Relaxed structures: Sc on GaP(110)

The contact is strained to fit the semiconductor's face, in one or more orientations, and the learned potential PET-MAD chose the terminations. DFT then relaxed each cell, with the semiconductor's middle held.

A periodic cell with two interfaces (Ga67P73Sc85), relaxed in r2SCAN:
225
Lattice="0 5.45 0 -19.2687 0 0 -5.3566 -1.2876 44.4467" pbc="T T T"
Ga -17.342 2.725 0
Ga -13.488 2.725 0
Ga -9.634 2.725 0
Ga -5.781 2.725 0
Ga -1.927 2.725 0
P -15.415 4.088 0
P -11.561 4.088 0
P -7.708 4.088 0
P -3.854 4.088 0
P 0 4.088 0
Ga -19.269 0 1.927
Ga -15.415 0 1.927
Ga -11.561 0 1.927
Ga -7.708 0 1.927
Ga -3.854 0 1.927
P -17.342 1.362 1.927
P -13.488 1.362 1.927
P -9.634 1.362 1.927
P -5.781 1.362 1.927
P -1.927 1.362 1.927
Ga -17.342 2.725 3.854
Ga -13.488 2.725 3.854
Ga -9.634 2.725 3.854
Ga -5.781 2.725 3.854
Ga -1.927 2.725 3.854
P -19.269 4.087 3.854
P -15.415 4.087 3.854
P -11.561 4.087 3.854
P -7.707 4.087 3.854
P -3.854 4.087 3.854
P -17.378 1.321 5.726
P -13.497 1.301 5.701
Ga -19.327 -0.01 5.812
Ga -15.444 -0.009 5.766
Ga -11.548 -0.017 5.818
Ga -7.65 -0.036 5.843
Ga -3.868 0.031 5.758
P -9.598 1.333 5.79
P -5.778 1.381 5.77
P -1.945 1.388 5.818
Ga -13.452 2.641 7.579
Ga -17.432 2.733 7.573
Ga -9.559 2.643 7.717
Ga -2.066 2.845 7.683
P -15.449 4.026 7.674
P -3.887 4.278 7.736
Ga -5.666 2.646 7.756
P -19.326 4.105 7.807
P -11.54 4.07 7.759
P -7.614 4.142 7.855
P -13.428 1.242 9.483
P -17.446 1.418 9.484
Ga -15.567 -0.057 9.663
Ga -12.946 4.361 9.837
Ga -6.044 4.617 9.797
P -9.65 1.753 9.869
Sc -9.762 4.525 9.929
Ga -19.227 -0.213 9.965
P -2.752 2.202 9.986
Ga -5.173 1.843 10.148
Sc -3.002 5.003 10.266
Sc -15.283 2.683 10.375
Sc -19.484 2.469 10.721
Ga -17.23 4.293 11.425
Sc -11.762 1.803 11.455
P -7.815 4.816 11.56
Sc -7.774 2.111 11.695
P -11.69 4.468 11.813
Sc -14.481 -0.362 12.503
Sc -5.492 -0.232 12.555
Sc -3.153 2.339 12.584
Sc -19.624 5.06 12.774
P -2.977 -0.364 13.039
Sc -17.141 2.071 13.095
Ga -14.362 2.384 13.201
Sc -9.733 -0.218 13.263
P -19.825 2.407 13.364
P -5.676 2.22 13.619
P -17.004 4.836 13.785
P -12.344 0.99 13.879
P -9.415 2.382 13.85
Ga -7.406 3.958 14.14
Sc -12.176 3.74 14.642
Sc -4.176 0.905 15.394
Sc -7.435 1.077 15.359
Sc -2.383 3.747 15.357
Sc -20.23 1.04 15.58
Sc -18.553 3.654 15.578
Sc -15.476 3.659 15.562
Sc -17.02 0.912 15.95
Sc -10.639 1.017 15.929
Sc -13.873 1.097 15.879
Sc -5.529 3.604 15.956
Sc -9.161 3.785 16.115
Sc -13.717 4.508 18.138
Sc -2.622 1.922 18.151
Sc -20.178 4.582 18.225
Sc -18.683 1.832 18.4
Sc -5.755 1.763 18.379
Sc -12.163 1.899 18.419
Sc -16.98 4.513 18.36
Sc -7.327 4.556 18.446
Sc -4.035 4.618 18.353
Sc -15.421 1.788 18.49
Sc -8.907 1.774 18.457
Sc -10.609 4.574 18.606
Sc -15.413 3.729 20.947
Sc -20.25 0.916 21.004
Sc -13.771 0.947 20.997
Sc -10.565 1.026 21.019
Sc -21.775 3.637 20.993
Sc -18.608 3.676 21.026
Sc -12.236 3.692 21.022
Sc -5.702 3.651 20.972
Sc -17.053 0.944 21.052
Sc -4.143 0.921 21.076
Sc -8.908 3.676 21.064
Sc -7.338 0.929 21.153
Sc -10.564 4.622 23.435
Sc -15.423 1.916 23.516
Sc -13.882 4.598 23.602
Sc -21.784 1.811 23.67
Sc -9.054 1.776 23.75
Sc -5.755 1.809 23.72
Sc -18.619 1.912 23.698
Sc -12.115 1.875 23.67
Sc -7.275 4.471 23.746
Sc -20.186 4.594 23.728
Sc -4.121 4.496 23.757
Sc -17.02 4.621 23.839
Sc -13.81 1.315 25.94
Sc -9.116 3.844 26.077
Sc -12.167 4.167 26.069
Sc -4.012 0.916 26.23
Sc -7.493 1.035 26.229
Sc -16.913 1.138 26.214
Sc -20.084 0.991 26.257
Sc -21.661 3.651 26.473
Sc -15.279 3.895 26.692
Sc -5.743 3.64 26.812
Sc -18.512 3.739 26.86
Sc -10.758 1.374 27.03
P -13.099 2.889 28.112
Ga -5.761 0.904 28.296
Ga -7.951 4.623 28.324
Ga -3.779 -0.704 28.596
P -20.309 2.621 28.552
Sc -13.43 0.237 28.667
P -16.767 2.893 28.678
Sc -20.299 -0.122 29.133
Sc -16.765 0.164 29.115
Sc -10.806 4.117 29.305
Sc -8.266 1.848 29.57
Sc -22.618 2.125 29.771
Ga -11.172 1.377 29.878
Sc -14.724 2.98 30.396
P -5.856 1.585 30.505
Sc -5.947 4.225 30.487
Sc -18.559 2.829 30.69
P -8.54 4.391 30.667
P -14.809 0.229 30.777
P -18.57 0.143 30.929
Ga -22.505 -0.577 31.182
P -12.163 2.989 31.428
Ga -9.687 0.767 31.852
Sc -12.542 0.101 32.094
P -20.839 3.364 32.278
Sc -16.689 0.334 32.615
Ga -22.17 1.503 32.665
Ga -8.223 2.781 32.667
P -16.393 2.984 32.732
Sc -5.515 0.709 32.924
P -5.83 3.3 32.96
Ga -14.09 2.183 33.308
Sc -11.222 2.501 33.775
Ga -20.696 4.269 34.543
P -18.711 0.114 34.589
P -11.236 -0.027 34.69
P -22.695 0.193 34.747
Ga -9.064 4.198 34.696
P -15.04 0.134 34.832
P -7.303 0.282 34.852
Ga -16.917 4.043 34.905
Ga -13.282 4.095 34.896
Ga -5.466 4.248 35.058
Ga -18.843 1.349 36.604
P -20.719 2.848 36.558
Ga -11.148 1.331 36.741
Ga -22.638 1.495 36.71
P -9.266 2.822 36.696
Ga -14.996 1.401 36.797
Ga -7.323 1.506 36.801
P -16.926 2.723 36.795
P -13.06 2.745 36.808
P -5.337 2.805 36.843
P -22.658 0.099 38.639
P -18.861 0.091 38.632
Ga -20.748 4.131 38.596
P -14.996 0.035 38.695
P -11.137 0.052 38.688
P -7.299 0.079 38.678
Ga -13.059 4.15 38.691
Ga -9.222 4.146 38.658
Ga -16.953 4.163 38.667
Ga -5.334 4.218 38.707
Ga -22.698 1.437 40.593
Ga -18.845 1.437 40.593
Ga -14.991 1.437 40.593
Ga -11.137 1.437 40.593
Ga -7.283 1.437 40.593
P -20.771 2.8 40.593
P -16.918 2.8 40.593
P -13.064 2.8 40.593
P -9.21 2.8 40.593
P -5.357 2.8 40.593
P -22.698 0.075 42.52
P -18.845 0.075 42.52
P -14.991 0.075 42.52
P -11.137 0.075 42.52
P -7.283 0.075 42.52
Ga -20.771 4.162 42.52
Ga -16.918 4.162 42.52
Ga -13.064 4.162 42.52
Ga -9.21 4.162 42.52
Ga -5.357 4.162 42.52

A periodic cell with two interfaces (Ga64P67Sc62), relaxed in r2SCAN:
193
Lattice="0 5.45 0 -19.2687 0 0 -5.1687 1.821 38.4123" pbc="T T T"
Ga -17.342 2.725 0
Ga -13.488 2.725 0
Ga -9.634 2.725 0
Ga -5.781 2.725 0
Ga -1.927 2.725 0
P -15.415 4.088 0
P -11.561 4.088 0
P -7.708 4.088 0
P -3.854 4.088 0
P 0 4.088 0
P -17.342 1.362 1.927
P -13.488 1.362 1.927
P -9.634 1.362 1.927
P -5.781 1.362 1.927
P -1.927 1.362 1.927
Ga -19.269 5.45 1.927
Ga -15.415 5.45 1.927
Ga -11.561 5.45 1.927
Ga -7.708 5.45 1.927
Ga -3.854 5.45 1.927
Ga -17.342 2.725 3.854
Ga -13.488 2.725 3.854
Ga -9.634 2.725 3.854
Ga -5.781 2.725 3.854
Ga -1.927 2.725 3.854
P -19.269 4.088 3.854
P -15.415 4.088 3.854
P -11.561 4.088 3.854
P -7.708 4.088 3.854
P -3.854 4.088 3.854
P -17.366 1.289 5.735
P -13.517 1.287 5.707
P -9.647 1.382 5.776
P -5.776 1.379 5.767
P -1.953 1.366 5.771
Ga -19.311 5.423 5.79
Ga -15.438 5.376 5.844
Ga -11.561 5.448 5.778
Ga -3.868 5.431 5.842
Ga -7.704 5.475 5.789
Ga -17.303 2.565 7.645
Ga -13.512 2.603 7.598
Ga -5.717 2.738 7.684
Ga -2.061 2.671 7.71
Ga -9.596 2.78 7.682
P -19.286 4.032 7.731
P -11.6 4.088 7.69
P -15.459 4.018 7.817
P -7.687 4.281 7.893
P -3.886 4.262 7.903
Ga -7.725 1.112 8.733
Ga -19.519 0.444 9.175
P -13.773 1.421 9.623
P -17.441 1.385 9.752
Ga -2.325 1.438 9.835
Ga -12.222 5.072 9.8
P -5.73 1.696 9.889
P -9.627 1.939 9.948
Ga -14.273 3.834 10.06
Sc -17.401 4.113 10.092
Sc -2.283 4.154 10.189
Sc -5.851 4.42 10.208
Sc -9.508 4.632 10.283
Sc -11.836 2.138 11.272
Sc -15.585 1.392 11.618
Sc -7.65 1.852 11.71
P -19.441 4.138 11.78
Sc -19.407 1.43 11.888
Sc -3.962 1.53 11.9
P -15.577 4.119 11.932
P -4.088 4.265 12.082
P -7.783 4.532 12.152
Ga -11.674 4.76 12.314
Ga -9.937 0.885 13.085
Ga -13.298 0.994 13.369
P -17.313 1.378 13.546
Sc -17.566 4.092 13.57
Sc -2.047 4.078 13.692
P -2.115 1.373 13.836
Sc -13.791 3.695 13.785
Sc -9.649 3.572 13.948
Sc -6.002 3.796 13.858
Sc -4.633 1.043 14.893
Sc -7.915 0.941 14.988
Sc -15.375 0.945 15.276
Sc -19.05 1.488 15.303
Sc -11.444 0.845 15.458
Ga -19.409 4.217 15.799
Sc -2.273 6.01 16.341
Sc -7.643 3.687 16.684
Sc -17.091 3.494 16.972
Sc -4.439 3.719 17.037
Sc -13.975 3.661 17.065
Sc -10.774 3.677 17.388
Sc -5.997 0.98 17.804
Sc -20.64 3.268 18.042
Sc -9.162 1.028 18.325
Sc -12.475 0.997 18.386
Sc -18.873 5.843 18.4
Sc -15.665 6.292 18.351
Sc -3 6.197 18.962
Sc -6.685 3.733 19.557
Sc -15.762 3.556 19.805
Sc -12.703 3.803 19.992
Sc -3.653 3.519 20.348
Sc -18.816 2.881 20.486
Sc -9.629 4.054 20.489
Sc -5.116 6.358 21.044
Sc -14.171 6.416 21.149
Sc -11.03 1.356 21.15
Sc -17.21 5.92 21.214
Sc -20.403 5.387 21.318
Sc -7.931 1.117 21.402
Sc -6.174 3.884 22.609
Ga -3.498 4.939 22.717
Sc -21.238 2.542 22.909
Sc -15.225 3.79 22.857
P -18.916 1.337 23.001
Sc -12.173 4.221 23.031
P -9.758 5.773 23.202
Sc -18.287 3.935 23.336
Sc -9.394 3.086 23.589
P -13.943 5.991 23.698
Sc -4.658 1.504 24.24
Sc -16.503 6.462 24.496
Sc -20.903 5.184 24.796
P -7.222 3.157 24.924
Sc -7.687 5.871 25.003
Ga -13.736 2.401 25.078
P -21.684 2.275 25.445
Ga -16.404 3.684 25.38
Sc -11.142 6.203 25.539
Ga -11.506 3.481 25.607
P -18.458 5.189 25.793
Sc -19.108 2.418 26.18
Sc -13.984 4.948 26.159
P -5.533 5.985 26.406
Sc -5.372 3.372 26.762
Sc -8.969 3.174 26.974
Ga -15.426 1.939 27.134
P -9.202 5.915 27.075
Ga -20.152 5.015 27.513
Sc -22.572 6.276 27.47
Sc -16.739 4.897 27.952
Ga -11.831 3.733 28.162
Ga -12.765 6.684 28.297
P -14.355 3.633 28.479
Sc -7.186 6.011 28.503
P -22.496 3.425 28.652
P -18.803 3.465 28.741
P -7.086 3.287 28.811
Ga -20.428 1.834 28.903
Ga -5.067 2.164 29.304
Ga -10.98 4.549 30.495
P -16.697 5.967 30.499
P -9.041 5.948 30.571
Ga -14.76 4.577 30.69
P -12.875 5.984 30.652
Ga -22.491 4.571 30.751
Ga -18.599 4.636 30.817
P -5.227 5.862 30.821
P -20.573 5.968 30.844
Ga -7.282 4.484 30.921
Ga -16.687 1.775 32.548
P -10.947 3.227 32.545
Ga -9.102 1.745 32.567
Ga -12.855 1.847 32.601
P -22.515 3.194 32.65
P -18.619 3.169 32.647
P -14.8 3.185 32.605
Ga -5.166 1.836 32.692
Ga -20.57 1.882 32.712
P -7.132 3.091 32.722
Ga -22.511 4.546 34.559
Ga -18.657 4.546 34.559
Ga -14.803 4.546 34.559
Ga -10.949 4.546 34.559
Ga -7.096 4.546 34.559
P -20.584 5.909 34.559
P -16.73 5.909 34.559
P -12.876 5.909 34.559
P -9.022 5.909 34.559
P -5.169 5.909 34.559
Ga -20.584 1.821 36.485
Ga -16.73 1.821 36.485
Ga -12.876 1.821 36.485
Ga -9.022 1.821 36.485
Ga -5.169 1.821 36.485
P -22.511 3.184 36.485
P -18.657 3.184 36.485
P -14.803 3.184 36.485
P -10.949 3.184 36.485
P -7.096 3.184 36.485

A periodic cell with two interfaces (Ga65P72Sc68), relaxed in r2SCAN:
205
Lattice="-7.7075 5.45 0 -3.8537 -10.9 0 0.2174 -6.7572 39.8079" pbc="T T T"
Ga -5.781 -8.175 0
P -7.707 -6.813 0
P -3.854 -6.812 0
Ga -9.634 -2.725 0
Ga -5.781 -2.725 0
Ga -1.927 -2.725 0
P -7.707 -1.363 0
P -3.854 -1.363 0
Ga -5.781 2.725 0
P -7.707 4.088 0
Ga -3.854 -10.9 1.927
P -5.781 -9.537 1.927
Ga -7.707 -5.45 1.927
Ga -3.854 -5.45 1.927
P -9.634 -4.088 1.927
P -5.781 -4.088 1.927
P -1.927 -4.088 1.927
Ga -7.707 0 1.927
Ga -3.854 0 1.927
P -5.781 1.363 1.927
Ga -5.781 -8.175 3.854
P -7.708 -6.813 3.854
P -3.854 -6.812 3.854
Ga -9.634 -2.725 3.854
Ga -5.781 -2.725 3.854
Ga -1.927 -2.725 3.854
P -7.707 -1.363 3.854
P -3.854 -1.363 3.854
Ga -5.781 2.725 3.854
P -7.707 4.088 3.854
Ga -7.705 -5.384 5.725
P -1.945 -4.127 5.71
Ga -3.807 0.027 5.749
Ga -3.922 -10.844 5.75
P -5.8 -9.458 5.844
Ga -3.855 -5.518 5.803
P -9.658 -4.074 5.783
P -5.761 -4.091 5.752
Ga -7.747 -0.025 5.806
P -5.794 1.393 5.921
P -7.559 -6.668 7.621
P -3.83 -1.469 7.573
Ga -9.574 -7.772 7.677
Ga -5.826 -2.821 7.723
P -3.896 -6.759 7.774
Ga -1.949 -3.038 7.789
Ga -9.773 -2.763 7.763
P -7.766 -1.382 7.791
P -0.14 -1.249 7.763
Ga -5.781 -8.321 8.05
Sc -5.679 0.168 8.537
Ga -7.749 -5.599 9.711
Sc -3.477 -5.089 9.75
P -9.716 -4.138 9.704
Ga -3.247 -0.466 9.757
Ga -8.213 -0.013 9.817
Ga -4.192 -10.767 9.898
P -5.921 -3.867 9.867
Sc -7.813 2.67 9.875
P -9.136 -8.512 9.952
P -2.569 -2.683 10.539
Sc -6.663 -8.884 10.867
P -4.614 -7.301 10.875
Sc -8.019 -2.585 11.07
Sc -4.809 -2.146 11.594
Sc -6.136 0.741 11.807
Sc -9.363 -6.662 11.863
Ga -2.709 -6.692 12.131
Sc -6.079 -5.432 12.063
Sc -3.184 -9.385 12.165
Sc -1.496 -0.965 12.181
Sc -1.801 -4.262 12.376
P -3.79 0.145 12.562
P -8.376 -4.319 12.967
P -7.411 -7.636 13.116
P -6.899 -1.279 13.173
P -7.444 2.595 13.168
Ga -4.931 -7.631 13.307
P -4.157 -3.602 13.498
Sc -9.075 -2.054 14.386
Sc -6.296 -9.791 14.496
Sc -6.418 -3.468 14.645
Sc -4.652 -0.995 14.745
Sc -9.138 -8.498 14.798
Sc -3.694 -5.644 14.884
Sc -7.513 0.544 15.022
Sc -3.953 -11.906 15.08
Sc -2.213 -3.011 15.217
Sc -9.113 -5.02 15.331
Sc -6.567 -6.671 15.372
Sc -3.904 -8.697 15.566
Sc -6.848 -1.597 17.323
Sc -1.786 -5.255 17.442
Sc -4.358 -3.392 17.43
Sc -6.406 -11.861 17.462
Sc -9.038 -10.15 17.645
Sc -6.246 -8.858 17.585
Sc -8.809 -7.062 17.574
Sc -3.888 -13.781 17.703
Sc -3.631 -10.713 17.802
Sc -1.885 -8.272 17.764
Sc -4.513 -6.47 17.849
Sc -7.102 -4.671 17.82
Sc -2.24 -3.215 20.023
Sc -4.756 -1.443 20.017
Sc -6.708 -6.919 20.08
Sc -9.358 -5.05 20.134
Sc -7.361 0.382 20.083
Sc -4.163 -8.636 20.169
Sc -7.549 -2.635 20.204
Sc -9.54 -8.085 20.309
Sc -7.022 -9.997 20.357
Sc -2.495 -6.213 20.362
Sc -4.484 -11.776 20.497
Sc -5.005 -4.51 20.551
Sc -7.369 -4.874 22.439
Sc -1.979 -8.343 22.594
Ga -8.108 -0.554 22.639
Sc -3.972 -13.984 22.68
Sc -9.232 -10.348 22.713
Sc -5.864 -2.278 22.812
Sc -5.113 -9.848 22.945
Sc -7.567 -7.964 22.91
Sc -2.778 -4.508 23.049
Sc -4.66 -6.807 23.051
Sc -10.131 -6.106 23.132
Sc -6.784 -12.294 23.156
P -5.293 -4.459 24.034
P -9.601 -8.475 24.532
P -8.981 -4.432 24.548
P -1.587 -3.002 24.831
P -5.69 -8.247 24.895
Ga -1.96 -6.664 24.89
Ga -7.029 -6.037 24.88
Ga -4.746 -11.586 25.008
P -5.186 -1.129 25.089
Sc -7.463 0.588 25.485
Sc -7.23 -3.093 25.741
Sc -7.537 -9.868 25.763
Sc -3.372 -9.134 25.775
Sc -3.847 -3.393 25.901
Sc -9.382 -6.618 26.341
Sc -5.606 -6.774 27.048
Sc -1.662 -6.587 27.663
Sc -5.555 -1.169 27.712
Ga -1.417 -3.812 27.762
Ga -5.669 -9.876 27.953
Ga -9.586 -9.391 27.989
P -3.509 -13.153 28.058
Ga -1.732 -9.779 28.095
P -7.593 -7.993 28.089
Ga -5.375 -4.158 28.126
P -3.702 -8.146 28.258
P -3.495 -2.589 28.336
P -7.487 -2.798 28.403
P -1.694 -5.325 30.045
P -9.416 -10.801 30.122
Ga -7.522 -6.77 30.139
Ga -3.61 -12.166 30.166
P -5.535 -10.787 30.175
Ga -3.627 -6.744 30.21
P -9.403 -5.356 30.234
P -5.564 -5.406 30.156
Ga -7.431 -12.145 30.259
Ga -7.501 -1.279 30.275
Ga -5.56 -14.928 32.062
P -7.495 -13.577 32.112
P -3.638 -13.569 32.07
Ga -9.412 -9.461 32.096
Ga -5.546 -9.461 32.095
Ga -1.695 -9.469 32.134
P -7.48 -8.116 32.083
P -3.615 -8.107 32.121
Ga -5.565 -4.039 32.092
P -7.478 -2.664 32.149
Ga -7.48 -12.208 34.034
Ga -3.639 -12.218 34.017
P -1.709 -10.85 34.04
P -9.405 -10.838 34.018
P -5.557 -10.839 34.021
Ga -7.491 -6.761 34.022
Ga -3.63 -6.746 34.036
P -5.564 -5.395 34.027
P -1.704 -5.384 34.009
Ga -7.48 -1.288 34.049
Ga -5.563 -14.932 35.954
P -7.49 -13.57 35.954
P -3.636 -13.57 35.954
Ga -9.417 -9.482 35.954
Ga -5.563 -9.482 35.954
Ga -1.709 -9.482 35.954
P -7.49 -8.12 35.954
P -3.636 -8.12 35.954
Ga -5.563 -4.032 35.954
P -7.49 -2.67 35.954
Ga -7.49 -12.207 37.881
Ga -3.636 -12.207 37.881
P -9.417 -10.845 37.881
P -5.563 -10.845 37.881
P -1.709 -10.845 37.881
Ga -7.49 -6.757 37.881
Ga -3.636 -6.757 37.881
P -5.563 -5.395 37.881
P -1.709 -5.395 37.881
Ga -7.49 -1.307 37.881
